Relaxed structures: amorphous Sn40In30Al15Mg15 oxide

A learned potential made each cell by melting and quenching, and DFT then relaxed it at 0 K.

A cell of the glass, with its volume free (Al6In12Mg6O63Sn15), relaxed in r2SCAN+rVV10:
102
Lattice="10.8686 0 0 0 10.8686 0 0 0 10.8686" pbc="T T T"
O 4.404 3.158 0.228
O 0.321 6.964 0.199
Mg 4.231 5.153 0.288
In 0.3 1.783 0.494
O 7.037 3.788 0.708
O 2.251 5.386 0.735
Sn 7.831 5.645 0.855
O 5.867 6.466 0.886
Al 1.917 7.263 1.046
Sn 5.629 10.627 0.978
O 1.588 0.507 1.44
O 1.463 8.923 1.507
O 7.662 10.296 1.522
Sn 5.567 3.122 1.934
O 9.824 2.702 1.986
O 5.218 1.225 2.304
O 4.235 4.609 2.438
O 4.844 9.526 2.405
In 4.88 7.493 2.453
O 2.899 6.999 2.575
O 10.16 10.442 2.588
O 8.339 5.363 2.698
Al 1.044 10.121 2.737
Sn 2.266 5.065 2.824
O 0.401 5.966 2.939
Al 8.622 9.587 2.86
Sn 9.993 4.326 3.236
O 1.121 3.409 3.341
O 8.888 7.938 3.294
In 9.377 1.279 3.471
O 6.28 3.691 3.711
Mg 4.331 0.186 3.82
O 2.109 0.128 3.946
O 0.875 8.82 4.21
O 8.025 10.664 4.169
O 5.755 6.899 4.27
Mg 7.743 6.429 4.373
Sn 10.457 7.312 4.487
O 9.05 3.03 4.627
O 3.599 2.347 4.683
In 4.858 4.937 4.707
O 2.808 5.182 4.745
Sn 1.685 2.014 4.778
O 9.626 5.456 4.855
O 10.776 1.159 5.066
O 3.928 9.552 5.126
O 5.694 0.978 5.244
In 7.046 2.993 5.48
Al 7.137 0.064 5.68
Sn 2.005 9.708 5.723
O 8.773 7.529 5.853
O 7.217 5.084 6.077
In 4.959 8.104 6.11
O 0.397 6.641 6.308
O 8.058 1.422 6.445
O 1.057 3.281 6.399
O 5.219 3.56 6.426
O 6.665 9.419 6.409
Sn 4.249 1.737 6.542
Sn 9.909 2.362 6.496
O 2.413 0.728 6.592
In 1.943 5.228 6.564
O 4.454 6.084 6.633
O 2.495 8.082 6.939
O 0.247 9.411 6.874
In 9.147 5.746 6.998
In 8.12 8.464 7.542
Sn 5.905 5.157 7.732
Al 0.786 7.781 7.709
O 9.323 3.828 7.777
O 10.707 1.347 7.927
O 5.356 0.877 8.004
O 3.487 2.699 8.27
O 7.296 6.593 8.301
O 5.038 8.317 8.271
Mg 1.611 2.098 8.421
O 8.652 10.26 8.413
O 1.623 6.051 8.492
O 9.966 7.45 8.515
Sn 10.754 10.377 8.637
O 6.551 3.509 8.795
In 3.36 7.267 8.814
Mg 5.203 10.083 8.895
O 1.288 8.864 9.194
O 4.796 5.749 9.364
Sn 5.078 2.248 9.485
O 1.326 0.513 9.704
In 8.4 3.166 9.745
Mg 6.272 7.433 9.912
O 0.907 3.159 9.966
In 0.6 5.108 10.2
O 6.479 9.427 10.247
Al 9.877 7.795 10.301
O 9.285 1.413 10.39
Sn 8.183 10.599 10.413
O 6.524 1.158 10.549
O 9.944 9.571 10.493
O 4.072 10.75 10.46
O 9.335 4.812 10.579
O 8.248 7.38 10.848
O 3.213 7.959 10.799
Sn 2.232 9.953 10.81

A cell of the glass, with its volume free (Al5In11Mg6O62Sn16), relaxed in r2SCAN+rVV10:
100
Lattice="10.6784 0 0 0 10.6784 0 0 0 10.6784" pbc="T T T"
O 3.841 1.034 0.145
O 0.253 5.502 0.065
O 5.633 7.269 0.11
O 9.434 1.135 0.152
Mg 0.452 2.366 0.173
O 1.038 0.316 0.305
Sn 5.255 5.302 0.491
In 10.542 7.507 0.541
In 7.165 8.698 0.586
O 9.274 9.127 0.638
O 4.353 3.579 0.711
O 9.347 3.62 0.934
O 8.527 6.492 0.99
In 7.827 2.125 1.224
O 2.725 5.821 1.188
O 3.212 8.789 1.157
Sn 2.709 0.024 1.314
O 6.437 0.004 1.282
Sn 10.157 10.573 1.684
O 1.251 2.876 1.939
Mg 2.888 3.923 1.939
O 5.92 5.222 2.382
Sn 2.569 7.414 2.488
O 0.622 7.799 2.472
O 7.004 8.094 2.588
O 9.39 1.558 2.655
Al 5.707 0.618 2.838
O 6.37 2.31 2.754
Sn 7.579 6.201 2.785
O 1.275 10.652 2.808
O 3.928 0.358 2.947
Sn 10.278 3.469 2.863
O 8.407 4.356 3.361
O 4.253 7.114 3.375
O 9.418 9.722 3.545
O 3.382 4.311 3.739
O 0.481 5.105 3.786
Al 4.444 5.597 4.173
O 6.435 0.112 4.342
O 2.314 8.633 4.321
Sn 2.441 0.15 4.441
Sn 6.914 3.348 4.41
Mg 0.278 8.76 4.389
In 7.447 8.979 4.407
Mg 9.79 0.795 4.487
O 0.014 2.61 4.732
O 8.111 6.828 4.703
O 6.001 5.158 4.898
O 8.264 1.922 5.144
In 1.871 3.803 5.063
O 2.839 1.934 5.172
In 9.892 5.723 5.298
O 0.637 10.534 5.442
O 5.796 2.323 5.749
O 3.498 6.171 5.703
O 5.575 8.387 5.67
Sn 3.565 8.231 5.887
Al 6.982 0.833 6.024
O 8.215 4.518 6.04
O 3.525 10.321 6.047
O 10.448 7.518 6.22
Al 6.966 5.837 6.285
O 8.025 9.921 6.268
Sn 9.442 2.946 6.647
O 0.283 4.342 6.61
Sn 4.133 1.678 6.797
O 3.176 3.699 6.927
O 5.748 0.266 7.256
O 7.241 7.248 7.345
O 2.052 8.629 7.285
O 7.851 1.829 7.521
O 5.945 4.906 7.51
In 1.259 10.674 7.462
Sn 3.941 5.436 7.579
In 8.894 8.45 7.575
Sn 5.957 8.918 7.636
O 4.367 7.458 7.81
O 10.595 1.816 7.868
Mg 1.449 3.307 7.985
O 2.604 1.418 8.116
Sn 0.837 7.292 8.071
O 1.861 5.607 8.22
O 10.329 9.711 8.385
O 4.995 2.477 8.584
Sn 6.819 3.366 8.595
O 8.824 3.972 8.588
In 8.928 0.571 8.941
O 9.699 6.981 8.989
O 7.456 9.498 9.107
O 4.765 9.52 9.197
O 3.851 5.548 9.626
In 5.584 0.559 9.866
Mg 3.502 2.651 9.873
O 1.778 3.555 9.903
O 1.678 7.522 9.943
In 3.775 7.899 9.94
O 7.13 1.877 9.981
O 6.939 4.643 10.229
Sn 9.015 5.106 10.227
Al 1.97 5.393 10.159

A cell of the glass, with its volume free (Al6In12Mg5O62Sn15), relaxed in r2SCAN+rVV10:
100
Lattice="10.784 0 0 0 10.784 0 0 0 10.784" pbc="T T T"
Sn 2.337 6.638 0.002
O 6.432 6.985 0.356
O 4.196 6.176 0.563
O 0.562 0.332 0.91
O 3.482 0.361 0.905
O 8.326 0.993 0.935
O 9.036 8.722 1.009
Mg 0.238 8.837 0.99
Al 4.638 1.668 1.206
O 10.579 3.42 1.156
O 2.098 8.153 1.41
Sn 1.757 3.395 1.536
O 7.969 3.798 1.587
O 1.961 5.351 1.603
Sn 9.698 5.119 1.843
O 5.538 9.104 1.88
O 3.721 3.019 2.001
Sn 5.486 7.06 2.069
O 10.658 6.821 2.235
In 3.464 9.455 2.226
O 5.856 1.022 2.338
Sn 7.675 2.015 2.518
O 8.084 6.342 2.545
Sn 9.054 8.089 2.941
Mg 1.747 6.822 3.028
O 10.671 9.315 2.973
Sn 0.33 0.454 3.073
O 5.733 5.382 3.126
O 3.865 7.391 3.254
Al 6.155 10.173 3.308
O 1.212 2.393 3.41
O 2.207 10.692 3.406
O 9.321 1.321 3.489
In 3.966 4.54 3.64
O 7.36 8.922 3.767
O 9.772 4.519 3.882
O 4.557 10.024 4.128
O 7.221 3.154 4.213
O 1.952 4.956 4.197
In 7.671 5.165 4.208
O 6.974 0.634 4.484
In 3.409 1.014 4.653
O 4.386 2.849 4.736
Sn 0.46 3.611 4.889
O 9.372 7.579 4.897
O 1.88 7.722 4.881
O 10.685 10.724 5.2
In 3.945 8.313 5.25
Sn 8.757 0.605 5.404
In 0.17 8.638 5.607
Sn 6.113 2.289 5.685
O 4.126 6.059 5.745
Mg 7.557 8.172 5.675
O 7.086 6.225 5.815
O 10.08 2.31 6.027
In 2.125 5.903 6.18
O 4.937 0.824 6.314
O 2.197 1.138 6.346
O 5.643 8.34 6.51
O 8.415 9.752 6.553
O 1.204 4.139 6.695
O 7.771 1.762 6.853
O 6.047 3.777 7.094
Sn 5.617 5.794 7.055
O 3.163 9.396 7.068
In 0.451 0.829 7.332
O 1.036 7.171 7.372
O 9.202 4.942 7.626
O 0.11 9.58 7.601
Sn 3.576 0.61 7.754
Sn 9.109 3.032 7.798
Al 8.997 9.528 8.223
O 3.406 2.487 8.357
Sn 5.35 8.814 8.44
Sn 1.813 8.739 8.48
O 4.32 5.287 8.627
O 9.17 7.794 8.59
O 0.06 2.367 8.7
O 6.199 6.965 8.653
Mg 1.746 3.491 8.761
In 10.456 6.144 8.755
In 5.123 3.303 9.012
O 4.992 10.677 8.977
O 9.203 0.269 9.094
O 2.007 10.767 9.132
O 7.216 9.388 9.223
O 3.53 7.996 9.361
O 8.316 2.773 9.636
O 1.434 5.272 9.57
In 7.187 0.579 10.013
Al 5.357 6.055 9.997
O 0.798 7.888 10.027
O 6.331 4.597 10.081
In 8.123 7.652 10.343
Mg 9.904 1.583 10.557
O 5.64 1.969 10.571
O 2.046 2.457 10.607
Al 7.886 4.163 10.628
O 9.072 5.545 10.629
Al 2.042 0.713 10.76

A cell of the glass, with its volume free (Al6In12Mg6O63Sn15), relaxed in r2SCAN+rVV10:
102
Lattice="10.875 0 0 0 10.875 0 0 0 10.875" pbc="T T T"
O 7.758 3.481 0.099
Al 6.064 3.082 0.16
O 0.332 10.487 0.15
O 7.089 9.966 0.422
In 5.158 10.56 0.459
O 4.451 8.422 0.553
Sn 10.504 8.5 0.635
Al 10.749 2.803 0.894
O 9.214 6.718 0.929
In 2.186 0.29 0.96
O 3.39 5.48 0.999
Sn 8.573 0.308 1.071
In 2.586 7.516 1.306
O 1.395 2.108 1.508
In 7.4 8.035 1.527
O 4.082 1.059 1.62
O 0.165 4.384 1.608
O 5.389 3.462 1.748
O 9.576 1.873 1.805
O 9.175 9.428 1.881
O 6.572 5.96 2.073
O 0.574 7.477 2.089
O 2.591 9.525 2.296
O 7.253 0.918 2.525
Sn 4.678 5.337 2.552
Sn 10.22 5.895 2.612
O 6.159 8.786 2.969
In 1.46 3.503 3.072
O 3.696 7.076 3.112
Sn 4.87 2.019 3.162
Mg 8.339 2.458 3.266
O 3.462 3.863 3.428
Sn 4.201 9.029 3.377
O 9.048 4.314 3.547
O 8.824 7.001 3.541
O 1.021 5.489 3.771
O 4.902 0.04 3.864
In 6.943 10.378 4.038
O 6.445 2.878 4.148
In 7.333 5.401 4.193
O 5.215 5.305 4.617
O 0.598 2.832 4.843
O 3.933 2.011 5.028
O 0.069 8.116 5.011
O 8.566 9.668 5.083
O 8.766 1.888 5.315
O 7.014 7.176 5.363
Sn 8.937 7.724 5.419
O 4.335 8.896 5.374
Mg 9.711 3.74 5.498
Sn 1.164 6.318 5.519
Sn 3.824 3.911 5.574
O 2.326 10.825 5.731
Mg 4.373 0.144 5.783
O 10.15 5.743 5.901
O 10.616 0.157 5.986
O 6.702 0.481 5.977
O 3.011 5.637 6.012
In 4.979 7.06 6.006
Al 8.794 0.235 6.111
Sn 6.929 2.526 6.111
O 7.743 4.417 6.107
Sn 1.228 1.563 6.223
Sn 0.975 9.448 6.174
O 1.987 7.747 6.627
O 2.34 3.091 7.022
O 5.218 3.609 7.026
O 9.058 7.398 7.436
O 10.166 3.731 7.503
O 4.249 0.709 7.632
Al 9.747 5.618 7.705
Mg 6.703 4.92 7.794
O 8.671 10.506 7.809
O 5.866 6.727 7.861
O 7.339 2.389 8.064
O 0.668 1.379 8.235
O 0.687 9.331 8.159
O 0.617 5.809 8.333
O 3.499 8.655 8.432
Sn 0.969 3.533 8.599
In 4.369 2.449 8.68
Sn 1.817 7.511 8.657
In 7.757 8.468 8.69
Al 4.163 10.221 8.689
O 8.42 5.137 8.833
Mg 7.129 0.603 8.896
O 5.934 9.73 8.873
Sn 10.352 10.696 9.101
Mg 8.815 3.064 9.2
O 3.278 6.216 9.278
In 4.949 7.551 9.577
O 2.689 3.426 9.67
O 5.225 4.226 9.918
O 9.421 8.97 9.884
O 8.868 0.965 10.031
O 10.588 3.197 10.1
O 3.425 10.872 10.141
O 5.77 1.553 10.189
Al 3.578 4.829 10.264
O 6.942 7.308 10.362
O 1.302 7.835 10.529
In 7.856 5.493 10.831

A cell of the glass, with its volume free (Al5In11Mg6O62Sn16), relaxed in r2SCAN+rVV10:
100
Lattice="10.7546 0 0 0 10.7546 0 0 0 10.7546" pbc="T T T"
O 3.897 10.514 0.031
In 5.552 1.134 0.255
O 6.313 4.791 0.304
O 6.028 8.308 0.517
In 7.849 3.355 0.625
O 2.937 2.194 0.833
O 8.778 9.804 0.914
Sn 2.462 7.316 1.022
O 0.196 0.799 1.072
In 10.342 5.272 1.063
O 0.887 8.76 1.068
O 3.37 5.367 1.296
Al 7.109 9.324 1.447
O 0.972 3.845 1.55
O 9.1 6.938 1.53
O 6.258 0.027 1.904
O 5.837 2.609 1.865
Sn 5.058 4.426 1.866
O 8.148 1.906 2.136
O 3.692 8.347 2.148
Sn 9.384 0.407 2.285
Mg 1.334 2.005 2.281
O 1.06 6.425 2.254
O 8.673 4.484 2.357
O 5.916 6.056 2.649
Sn 10.542 7.962 2.703
O 7.187 8.29 2.953
Al 6.497 1.3 3.224
Sn 7.882 6.154 3.191
Mg 2.787 9.67 3.242
In 2.162 4.99 3.347
O 9.82 9.636 3.496
O 10.35 1.544 3.609
Mg 9.096 3.035 3.62
O 4.109 3.8 3.597
O 2.175 0.66 3.724
In 5.074 7.828 3.681
O 1.32 8.496 3.911
O 7.599 0.046 4.136
O 1.609 3.141 4.126
O 9.288 7.184 4.19
O 5.002 1.019 4.26
O 3.594 6.401 4.359
O 7.472 2.351 4.634
Sn 3.319 2.047 4.744
Sn 8.171 8.945 4.786
O 7.009 5.256 4.861
O 3.663 9.046 4.926
In 0.465 0.191 5.045
O 1.202 5.716 5.16
O 9.567 3.975 5.26
In 4.847 4.875 5.278
O 6.231 8.469 5.384
Sn 2.203 7.571 5.487
Al 8.045 0.914 5.702
Sn 0.716 3.825 5.942
O 9.387 10.441 5.979
Sn 7.659 3.731 6.13
In 5.03 10.246 6.062
O 3.002 3.724 6.188
O 0.833 1.751 6.435
O 1.23 9.23 6.504
O 3.554 1.121 6.565
O 5.614 3.343 6.609
O 8.507 8.115 6.583
O 6.843 0.175 6.834
O 5.156 6.172 6.774
O 8.44 2.087 7.104
In 6.958 7.039 7.203
Mg 10.126 8.826 7.247
O 2.749 6.964 7.41
Mg 2.42 10.479 7.541
O 7.805 5.053 7.572
O 10.731 6.683 7.56
Sn 3.937 2.978 7.837
O 0.021 3.934 7.863
O 4.117 9.536 7.872
Al 4.216 6.301 8.221
Mg 0.289 1.955 8.329
Sn 9.524 5.38 8.495
Sn 7.705 0.807 8.583
Sn 1.377 7.29 8.816
O 5.551 7.281 8.947
O 2.118 2.63 9.024
O 3.805 4.755 8.973
O 9.652 0.559 9.086
O 0.035 8.708 9.117
O 4.464 1.691 9.235
O 8.415 6.96 9.167
O 1.601 0.195 9.318
Sn 4.864 9.132 9.67
O 6.561 10.295 9.656
O 7.133 2.129 9.938
O 3.108 7.765 9.924
Al 2.899 1.19 10.094
O 9.326 4.372 10.251
O 1.189 5.984 10.348
Sn 0.019 10.171 10.411
In 6.965 6.653 10.512
In 2.326 4.037 10.579

A cell of the glass, with its volume free (Al7In11Mg5O62Sn15), relaxed in r2SCAN+rVV10:
100
Lattice="10.8003 0 0 0 10.8003 0 0 0 10.8003" pbc="T T T"
O 3.695 0.839 0.131
Sn 3.095 5.629 0.055
O 9.622 7.252 0.099
O 1.593 9.481 0.141
O 6.669 7.512 0.193
O 0.894 1.512 0.266
O 10.265 4.275 0.886
Al 10.274 0.821 1.013
O 2.198 4.071 0.964
O 1.548 6.555 0.979
O 4.843 3.015 1.139
Sn 4.953 7.892 1.204
O 4.806 5.629 1.32
O 5.865 9.873 1.269
In 8.436 3.41 1.51
O 7.524 5.355 1.638
Mg 4.174 10.7 1.819
In 8.545 7.12 1.855
O 10.74 10.171 1.874
In 2.684 2.35 1.96
O 3.443 8.844 1.999
Al 1.734 9.584 1.963
O 8.293 9.157 2.184
O 9.596 1.823 2.306
Sn 0.714 5.168 2.284
Al 5.332 4.047 2.531
O 2.407 0.401 2.576
O 6.919 3.192 2.957
O 6.007 7.797 3.012
O 1 3.302 3.202
O 10.025 6.329 3.183
Sn 6.592 9.763 3.337
O 3.92 3.282 3.463
O 5.044 0.176 3.554
O 1.311 8.942 3.595
Sn 9.703 10.139 3.569
O 1.847 5.992 3.727
Al 10.47 2.311 3.798
O 7.963 0.145 4.103
O 5.595 4.98 4.151
O 0.073 0.719 4.489
Al 2.176 7.693 4.55
Mg 1.962 10.755 4.514
O 7.823 6.094 4.704
In 4.789 1.774 4.841
O 9.395 3.297 4.786
Sn 7.479 3.986 4.758
In 3.223 4.842 4.815
O 3.812 6.964 4.806
Sn 5.823 6.867 4.872
O 9.207 8.708 4.863
Sn 9.746 6.782 5.228
O 2.809 1.418 5.43
O 6.359 8.816 5.406
O 6.657 2.316 5.591
O 2.832 9.28 5.701
O 0.875 7.458 5.854
Al 7.977 9.039 6.186
O 4.338 3.671 6.269
O 1.782 4.285 6.345
O 10.211 5.422 6.534
O 5.172 0.539 6.647
Mg 9.69 3.56 6.737
O 7.664 4.32 6.84
O 5.419 6.293 6.834
Sn 4.42 9.589 6.913
O 8.648 7.623 6.991
O 8.113 10.563 6.965
In 2.716 2.565 7.076
Sn 6.874 1.307 7.41
Sn 5.766 4.458 7.447
In 1.486 8.788 7.458
Sn 1.132 5.69 7.623
O 2.795 7.026 7.738
O 8.711 2.119 7.952
O 5.4 8.486 8.153
O 3.051 9.986 8.339
O 5.687 2.716 8.387
Al 4.465 7.023 8.429
O 0.543 10.448 8.408
In 9.409 0.213 8.626
O 10.456 4.069 8.573
O 0.277 7.304 8.666
O 2.147 2.096 8.912
Sn 9.018 7.27 8.945
Mg 8.533 3.804 9.022
O 5.072 5.37 9.219
O 7.881 5.666 9.177
O 2.135 4.914 9.254
O 8.592 9.155 9.256
O 6.557 0.464 9.362
Sn 2.115 0.251 9.773
In 0.838 3.425 10.126
O 3.911 7.373 10.249
In 5.47 1.939 10.338
O 7.267 3.463 10.538
Mg 0.649 7.81 10.616
O 8.986 0.638 10.68
Sn 6.548 5.47 10.685
In 7.452 9.869 10.761
